Relaxed surfaces of CaTi2O5 (Pmmn)

Miller indices refer to the conventional cell with roughly a = 3.6 Å, b = 11.6 Å, c = 4.9 Å. A slab's termination, or an adsorbate's site, needn't be the most stable one. Unless it was free, the lattice is the bulk crystal's, which may come from another functional.

A (010) slab (2 Ca, 10 O and 4 Ti atoms), relaxed in r2SCAN:
16
Lattice="3.6073 0 0 0 4.9024 0 0 0 24.8639" pbc="T T F"
O 2.705 2.448 7.386
Ti 0.902 1.962 7.805
O 0.902 0.271 8.115
O 0.902 2.664 9.526
Ca 2.705 4.26 9.466
O 0.902 0.272 10.946
Ti 0.902 1.938 11.299
O 2.705 2.617 11.554
O 0.902 2.286 13.31
Ti 2.705 2.964 13.565
O 2.705 4.631 13.918
O 2.705 2.239 15.338
Ca 0.902 0.642 15.398
O 2.705 4.631 16.749
Ti 2.705 2.941 17.059
O 0.902 2.455 17.478

A (001) slab (6 Ca, 30 O and 12 Ti atoms), relaxed in r2SCAN:
48
Lattice="3.6073 0 0 0 11.5991 0 0 0 31.076" pbc="T T F"
Ca 2.705 2.9 8.27
O 0.902 1.463 8.5
O 0.902 4.337 8.5
Ti 0.902 1.084 10.225
Ti 0.902 4.715 10.225
O 2.705 8.699 10.512
O 0.902 6.606 10.611
O 0.902 10.793 10.611
O 2.705 0.934 10.806
O 0.902 2.9 10.824
O 2.705 4.866 10.806
Ti 2.705 7.017 11.191
Ti 2.705 10.382 11.191
Ca 2.705 2.9 12.456
O 2.705 7.287 12.886
O 2.705 10.112 12.886
O 0.902 1.465 13.318
O 0.902 4.334 13.318
Ca 0.902 8.699 13.777
Ti 0.902 1.133 15
Ti 0.902 4.667 15
O 0.902 6.677 15.408
O 2.705 8.699 15.393
O 0.902 10.722 15.408
O 2.705 0.877 15.668
O 0.902 2.9 15.683
O 2.705 4.922 15.668
Ti 2.705 6.932 16.077
Ti 2.705 10.466 16.077
Ca 2.705 2.9 17.299
O 2.705 7.265 17.758
O 2.705 10.134 17.758
O 0.902 1.487 18.19
O 0.902 4.312 18.19
Ca 0.902 8.699 18.62
Ti 0.902 1.217 19.885
Ti 0.902 4.582 19.885
O 0.902 6.734 20.27
O 2.705 8.699 20.252
O 0.902 10.665 20.27
O 2.705 0.806 20.465
O 2.705 4.993 20.465
O 0.902 2.9 20.564
Ti 2.705 6.884 20.851
Ti 2.705 10.515 20.851
O 2.705 7.262 22.576
O 2.705 10.137 22.576
Ca 0.902 8.699 22.806

A (101) slab (8 Ca, 40 O and 16 Ti atoms), relaxed in r2SCAN:
64
Lattice="6.0865 0 0 0 11.5991 0 0 0 25.4217" pbc="T T F"
O 4.344 2.9 7.189
O 4.61 6.368 7.52
O 4.61 11.031 7.52
O 1.682 7.16 7.928
O 1.682 10.239 7.928
Ti 4.861 1.199 7.957
Ti 4.861 4.601 7.957
Ca 2.001 2.9 8.322
Ca 0.031 8.699 8.522
Ti 3.161 6.918 8.68
Ti 3.161 10.481 8.68
O 0.2 1.518 8.882
O 0.2 4.281 8.882
O 3.351 1.036 9.035
O 3.351 4.764 9.035
O 3.787 8.699 9.032
O 2.278 2.9 10.553
O 2.691 6.656 10.614
O 5.791 7.275 10.624
O 5.791 10.123 10.624
O 2.691 10.743 10.614
Ti 2.914 1.127 10.937
Ti 2.914 4.673 10.937
Ca 6.037 2.9 11.009
Ca 3.959 8.699 11.467
Ti 1.045 6.941 11.624
Ti 1.045 10.458 11.624
O 1.295 0.87 11.921
O 4.27 1.476 11.913
O 4.27 4.323 11.913
O 1.295 4.93 11.921
O 1.609 8.699 12.058
O 0.202 2.9 13.364
O 0.516 6.669 13.5
O 3.628 7.276 13.509
O 3.628 10.123 13.509
O 0.516 10.729 13.5
Ti 0.765 1.141 13.797
Ti 0.765 4.659 13.797
Ca 3.938 2.9 13.955
Ca 1.86 8.699 14.412
Ti 4.983 6.926 14.484
Ti 4.983 10.472 14.484
O 5.206 0.856 14.808
O 2.107 1.476 14.798
O 2.107 4.324 14.798
O 5.206 4.943 14.808
O 5.619 8.699 14.868
O 4.11 2.9 16.39
O 4.546 6.835 16.386
O 4.546 10.563 16.386
O 1.61 7.318 16.539
O 1.61 10.081 16.539
Ti 4.736 1.118 16.742
Ti 4.736 4.681 16.742
Ca 1.779 2.9 16.9
Ca 5.896 8.699 17.1
O 0.129 1.36 17.494
O 0.129 4.439 17.494
Ti 3.036 6.998 17.464
Ti 3.036 10.4 17.464
O 3.288 0.568 17.902
O 3.288 5.231 17.902
O 3.553 8.699 18.232

A (010) slab (4 Ca, 20 O and 8 Ti atoms), relaxed in r2SCAN with the first 18 atoms held:
32
Lattice="3.6073 0 0 0 4.9024 0 0 0 36.4629" pbc="T T F"
O 2.705 2.61 11.554
O 0.902 2.293 13.31
Ti 2.705 2.971 13.571
O 2.705 4.645 13.906
Ca 0.902 0.674 15.332
O 2.705 2.255 15.332
O 2.705 4.645 16.757
Ti 2.705 2.971 17.093
O 0.902 2.293 17.354
O 2.705 2.61 19.109
Ti 0.902 1.932 19.37
O 0.902 0.257 19.706
O 0.902 2.647 21.131
Ca 2.705 4.228 21.131
O 0.902 0.257 22.557
Ti 0.902 1.932 22.892
O 2.705 2.61 23.153
O 0.902 2.293 24.909
O 2.705 2.445 7.387
Ti 0.902 1.959 7.806
O 0.902 0.269 8.118
O 0.902 2.662 9.526
Ca 2.705 4.258 9.468
O 0.902 0.269 10.948
Ti 0.902 1.936 11.298
Ti 2.705 2.966 25.165
O 2.705 4.634 25.514
O 2.705 2.24 26.937
Ca 0.902 0.645 26.995
O 2.705 4.633 28.345
Ti 2.705 2.943 28.657
O 0.902 2.457 29.076

A (001) slab (10 Ca, 50 O and 20 Ti atoms), relaxed in r2SCAN with the first 32 atoms held:
80
Lattice="3.6073 0 0 0 11.5991 0 0 0 40.8808" pbc="T T F"
O 2.705 0.878 15.697
O 0.902 2.9 15.734
O 2.705 4.922 15.697
Ti 2.705 6.938 16.058
Ti 2.705 10.46 16.058
Ca 2.705 2.9 17.315
O 2.705 7.274 17.732
O 2.705 10.125 17.732
O 0.902 1.474 18.246
O 0.902 4.325 18.246
Ca 0.902 8.699 18.664
Ti 0.902 1.139 19.921
Ti 0.902 4.661 19.921
O 2.705 8.699 20.244
O 0.902 6.677 20.282
O 0.902 10.721 20.282
O 2.705 0.878 20.599
O 0.902 2.9 20.637
O 2.705 4.922 20.599
Ti 2.705 6.938 20.96
Ti 2.705 10.46 20.96
Ca 2.705 2.9 22.217
O 2.705 7.274 22.634
O 2.705 10.125 22.634
O 0.902 1.474 23.149
O 0.902 4.325 23.149
Ca 0.902 8.699 23.566
Ti 0.902 1.139 24.823
Ti 0.902 4.661 24.823
O 2.705 8.699 25.147
O 0.902 6.677 25.184
O 0.902 10.721 25.184
Ca 2.705 2.9 8.253
O 0.902 1.468 8.492
O 0.902 4.332 8.492
Ti 0.902 1.088 10.217
Ti 0.902 4.712 10.217
O 2.705 8.699 10.484
O 0.902 6.603 10.587
O 0.902 10.795 10.587
O 2.705 0.936 10.801
O 0.902 2.9 10.83
O 2.705 4.864 10.801
Ti 2.705 7.018 11.166
Ti 2.705 10.381 11.166
Ca 2.705 2.9 12.461
O 2.705 7.287 12.859
O 2.705 10.112 12.859
O 0.902 1.478 13.342
O 0.902 4.322 13.342
Ca 0.902 8.699 13.756
Ti 0.902 1.135 15.021
Ti 0.902 4.665 15.021
O 0.902 6.669 15.385
O 2.705 8.699 15.358
O 0.902 10.729 15.385
O 2.705 0.87 25.496
O 0.902 2.9 25.523
O 2.705 4.93 25.496
Ti 2.705 6.934 25.86
Ti 2.705 10.465 25.86
Ca 2.705 2.9 27.125
O 2.705 7.277 27.539
O 2.705 10.121 27.539
O 0.902 1.487 28.022
O 0.902 4.312 28.022
Ca 0.902 8.699 28.42
Ti 0.902 1.218 29.714
Ti 0.902 4.581 29.714
O 0.902 6.735 30.08
O 2.705 8.699 30.051
O 0.902 10.663 30.08
O 2.705 0.804 30.294
O 2.705 4.996 30.294
O 0.902 2.9 30.397
Ti 2.705 6.887 30.663
Ti 2.705 10.511 30.663
O 2.705 7.267 32.389
O 2.705 10.131 32.389
Ca 0.902 8.699 32.628
